Relaxed structures: Pbcn MgNb2O6(100) on Cmcm Ta3N5(001)

2 cells of MgNb2O6(100) on 3 of Ta3N5(001), with [01-1] along [310]; the film is strained by +2.2% and +2.1% in the plane and −2.1% along its normal. The learned potential PET-MAD placed the film on the substrate, for up to three pairs of terminations. DFT then relaxed up to 6 Å on each side of the interface, with the rest of the substrate held and the rest of the film rigid, and the same atoms of each slab alone.

The interface (12 Mg, 75 N, 24 Nb, 72 O and 45 Ta atoms), relaxed in r2SCAN+rVV10:
228
Lattice="5.811 5.1202 0 -5.811 5.1202 0 0 0 60.48" pbc="T T F"
N -1.94 2.02 7.568
N 1.934 2.02 7.568
N -0.003 7.14 7.568
Ta -0.003 1.461 7.833
Ta -1.94 6.581 7.833
Ta 1.934 6.581 7.833
N -1.939 4.817 8.29
N 1.935 4.817 8.29
N -0.002 9.937 8.29
Ta -1.938 3.241 9.393
Ta 1.936 3.241 9.393
Ta -0.001 8.361 9.393
N -0.001 2.507 9.503
N -1.938 7.627 9.503
N 1.936 7.627 9.503
N -1.935 4.658 10.901
N 1.939 4.658 10.901
N 0.002 9.778 10.901
N -1.938 1.987 11.305
N 1.937 1.987 11.305
N -0.001 7.107 11.305
Ta 0.002 1.381 11.502
Ta -1.935 6.501 11.502
Ta 1.939 6.501 11.502
Ta -1.937 3.752 12.715
Ta 1.937 3.752 12.715
Ta 0 8.872 12.715
N 0 3.158 12.855
N -1.937 8.278 12.855
N 1.937 8.278 12.855
N 0 0.482 13.322
N -1.937 5.602 13.322
N 1.937 5.602 13.322
Ta 0 2.016 14.666
N -1.937 2.694 14.666
N 1.937 2.694 14.666
Ta -1.937 7.136 14.666
Ta 1.937 7.136 14.666
N 0 7.814 14.666
N 0 0.482 16.01
N -1.937 5.602 16.01
N 1.937 5.602 16.01
N 0 3.158 16.477
N -1.937 8.278 16.477
N 1.937 8.278 16.477
Ta -1.937 3.752 16.617
Ta 1.937 3.752 16.617
Ta 0 8.872 16.617
Ta 0 1.369 17.851
Ta -1.937 6.489 17.851
Ta 1.937 6.489 17.851
N -1.937 1.963 17.991
N 1.937 1.963 17.991
N 0 7.083 17.991
N -1.937 4.639 18.458
N 1.937 4.639 18.458
N 0 9.759 18.458
N 0 2.426 19.802
Ta -1.937 3.104 19.802
Ta 1.937 3.104 19.802
N -1.937 7.547 19.802
N 1.937 7.547 19.802
Ta 0 8.224 19.802
N -1.937 4.639 21.146
N 1.937 4.639 21.146
N 0 9.759 21.146
N -1.937 1.963 21.614
N 1.937 1.963 21.614
N 0 7.083 21.614
Ta 0 1.369 21.754
Ta -1.937 6.489 21.754
Ta 1.937 6.489 21.754
Ta -1.937 3.752 22.987
Ta 1.937 3.752 22.987
Ta 0 8.872 22.987
N 0 3.158 23.127
N -1.937 8.278 23.127
N 1.937 8.278 23.127
N 0 0.482 23.594
N -1.937 5.602 23.594
N 1.937 5.602 23.594
Ta 0 2.016 24.938
N -1.937 2.694 24.938
N 1.937 2.694 24.938
Ta -1.937 7.136 24.938
Ta 1.937 7.136 24.938
N 0 7.814 24.938
N 0 0.482 26.282
N -1.937 5.602 26.282
N 1.937 5.602 26.282
N 0 3.158 26.75
N -1.937 8.278 26.75
N 1.937 8.278 26.75
Ta -1.937 3.752 26.89
Ta 1.937 3.752 26.89
Ta 0 8.872 26.89
Ta -0.032 1.365 28.109
Ta -1.914 6.488 28.111
Ta 1.944 6.495 28.091
N 1.941 1.947 28.265
N -1.946 1.984 28.286
N 0.007 7.1 28.298
N 1.942 4.635 28.694
N -1.875 4.654 28.729
N -0.09 9.766 28.724
N 1.953 7.604 30.039
N -0.013 2.416 30.075
Ta 1.941 3.08 30.051
Ta -1.943 3.188 30.172
N -1.934 7.512 30.155
Ta 0.012 8.258 30.154
N 1.941 4.679 31.255
N 0.331 9.833 31.416
N -2.164 4.783 31.47
Ta 1.962 6.421 31.743
N -1.939 1.916 31.802
N 0.036 7.027 31.803
Ta 0 1.355 31.851
N 1.897 2.075 31.882
Ta -1.918 6.539 32
Mg -3.841 4.293 32.861
Mg 1.955 3.827 33.099
O 3.741 3.297 33.718
O 2.013 5.859 33.776
O -0.435 0.561 33.997
O -2.439 3.423 34.037
O -3.516 5.92 34.045
O 0.48 3.054 34.127
O -0.682 5.693 34.148
O 0.661 8.317 34.2
Nb -1.001 9.224 34.94
Nb -1.127 4.05 35.002
Nb 0.94 6.64 35.077
Nb 1.067 1.472 35.166
O -0.762 2.35 36.229
O -5.088 4.944 36.248
O 0.772 4.951 36.225
O -0.766 7.497 36.168
O 3.669 4.959 36.295
O 2.195 2.443 36.379
O -2.178 4.955 36.432
O 2.129 7.476 36.398
Nb 3.945 6.616 37.548
Nb -3.908 4.054 37.581
Nb 1.873 4.085 37.576
Nb -1.859 6.626 37.557
O -2.291 3.161 38.465
O 3.52 3.161 38.465
O -3.514 5.724 38.458
O 2.297 5.724 38.458
O -0.691 0.719 38.68
O 0.687 3.289 38.677
O -0.691 5.839 38.68
O 0.687 8.409 38.677
Mg 0.947 1.533 39.771
Mg -0.933 4.092 39.776
Mg 0.947 6.654 39.771
Mg -0.933 9.213 39.776
O -0.67 2.339 40.87
O -5.112 4.906 40.869
O 0.699 4.906 40.869
O -0.67 7.459 40.87
O 2.303 2.466 41.078
O -2.286 5.023 41.084
O 3.525 5.023 41.084
O 2.303 7.586 41.078
Nb -3.934 4.105 41.978
Nb 1.877 4.105 41.978
Nb -1.853 6.668 41.98
Nb 3.958 6.667 41.98
O -2.153 3.246 43.156
O 3.658 3.246 43.156
O -3.644 5.805 43.157
O 2.167 5.805 43.157
O -0.74 0.687 43.322
O 0.754 3.245 43.323
O -0.74 5.808 43.322
O 0.754 8.365 43.323
Nb 1.054 1.547 44.498
Nb -1.028 4.104 44.499
Nb 1.054 6.667 44.498
Nb -1.028 9.224 44.499
O -0.601 2.466 45.399
O -5.191 5.021 45.393
O 0.62 5.021 45.393
O -0.601 7.586 45.399
O 2.237 2.339 45.607
O -2.202 4.908 45.611
O 3.609 4.908 45.611
O 2.237 7.459 45.607
Mg -3.838 4.092 46.701
Mg 1.973 4.092 46.701
Mg -1.961 6.656 46.707
Mg 3.85 6.656 46.707
O -2.22 3.285 47.801
O 3.591 3.285 47.801
O -3.595 5.839 47.8
O 2.216 5.839 47.8
O -0.608 0.606 48.018
O 0.615 3.16 48.012
O -0.608 5.726 48.018
O 0.615 8.281 48.012
Nb 1.035 1.512 48.908
Nb -1.019 4.064 48.91
Nb 1.035 6.632 48.908
Nb -1.019 9.184 48.91
O -0.735 2.391 50.124
O -5.043 4.964 50.096
O 0.768 4.964 50.096
O -0.735 7.511 50.124
O 2.109 2.345 50.266
O -2.048 4.892 50.334
O 3.763 4.892 50.334
O 2.109 7.465 50.266
Nb -3.907 4.062 51.391
Nb 1.904 4.062 51.391
Nb -1.708 6.587 51.547
Nb 4.103 6.587 51.547
O -3.286 5.555 52.422
O 2.525 5.555 52.422
O -2.564 2.872 52.455
O 3.247 2.872 52.455
O 0.682 3.518 52.564
O 0.682 8.638 52.564
O -0.438 0.996 52.696
O -0.437 6.116 52.696
Mg 1.297 1.765 52.989
Mg 1.297 6.885 52.989

The strained slab of Pbcn MgNb2O6(100) alone (12 Mg, 24 Nb and 72 O atoms), relaxed in r2SCAN+rVV10:
108
Lattice="5.811 5.1202 0 -5.811 5.1202 0 0 0 33.6" pbc="T T F"
Mg -4.212 4.313 7.044
Mg 1.601 4.312 7.044
O -2.48 3.539 7.356
O 3.332 3.538 7.356
O -3.596 6.068 7.476
O 2.215 6.067 7.476
O 0.37 2.983 7.609
O -0.353 5.425 7.589
O 5.459 5.424 7.588
O 0.37 8.103 7.609
Nb -1.206 4.015 8.5
Nb -1.205 9.135 8.501
Nb 0.993 1.495 8.652
Nb 0.993 6.614 8.651
O -0.853 2.329 9.703
O -0.853 7.449 9.704
O -5.021 4.904 9.775
O 0.79 4.904 9.775
O 2.135 2.405 9.946
O -2.175 4.949 9.918
O 3.636 4.949 9.917
O 2.135 7.526 9.946
Nb -3.945 4.062 11.132
Nb 1.867 4.062 11.132
Nb -1.893 6.616 11.128
Nb 3.918 6.616 11.128
O -2.301 3.157 12.026
O 3.51 3.157 12.026
O -3.524 5.72 12.019
O 2.287 5.72 12.019
O -0.701 0.715 12.241
O 0.676 3.285 12.238
O -0.701 5.835 12.241
O 0.677 8.405 12.238
Mg 0.937 1.529 13.332
Mg -0.943 4.088 13.337
Mg 0.937 6.649 13.332
Mg -0.943 9.209 13.337
O -0.68 2.335 14.431
O -5.122 4.902 14.429
O 0.689 4.902 14.429
O -0.68 7.455 14.431
O 2.293 2.462 14.638
O -2.296 5.019 14.644
O 3.514 5.019 14.644
O 2.293 7.582 14.638
Nb -3.944 4.101 15.539
Nb 1.867 4.1 15.539
Nb -1.863 6.663 15.54
Nb 3.948 6.663 15.54
O -2.163 3.242 16.717
O 3.648 3.242 16.717
O -3.654 5.801 16.718
O 2.157 5.801 16.718
O -0.75 0.683 16.882
O 0.744 3.241 16.883
O -0.75 5.803 16.882
O 0.744 8.361 16.883
Nb 1.044 1.543 18.058
Nb -1.038 4.1 18.059
Nb 1.044 6.663 18.058
Nb -1.038 9.22 18.059
O -0.611 2.461 18.959
O -5.201 5.017 18.953
O 0.61 5.017 18.953
O -0.611 7.582 18.959
O 2.227 2.335 19.167
O -2.212 4.904 19.172
O 3.599 4.904 19.172
O 2.227 7.455 19.167
Mg -3.848 4.088 20.262
Mg 1.963 4.088 20.262
Mg -1.971 6.652 20.268
Mg 3.84 6.652 20.268
O -2.23 3.281 21.362
O 3.581 3.281 21.362
O -3.605 5.835 21.36
O 2.206 5.835 21.36
O -0.618 0.602 21.579
O 0.605 3.156 21.573
O -0.618 5.722 21.579
O 0.605 8.277 21.573
Nb 1.025 1.508 22.468
Nb -1.029 4.06 22.47
Nb 1.025 6.628 22.468
Nb -1.029 9.18 22.47
O -0.745 2.387 23.684
O -5.054 4.96 23.657
O 0.757 4.96 23.657
O -0.745 7.507 23.684
O 2.099 2.34 23.826
O 2.099 7.461 23.826
O -2.058 4.888 23.894
O 3.753 4.888 23.894
Nb -3.917 4.058 24.951
Nb 1.894 4.058 24.951
Nb -1.718 6.583 25.108
Nb 4.093 6.583 25.108
O -2.574 2.868 26.015
O 3.237 2.868 26.015
O -3.296 5.551 25.982
O 2.515 5.551 25.982
O 0.672 3.514 26.125
O 0.672 8.634 26.125
O -0.448 0.992 26.256
O -0.448 6.112 26.256
Mg 1.287 1.761 26.55
Mg 1.287 6.881 26.55
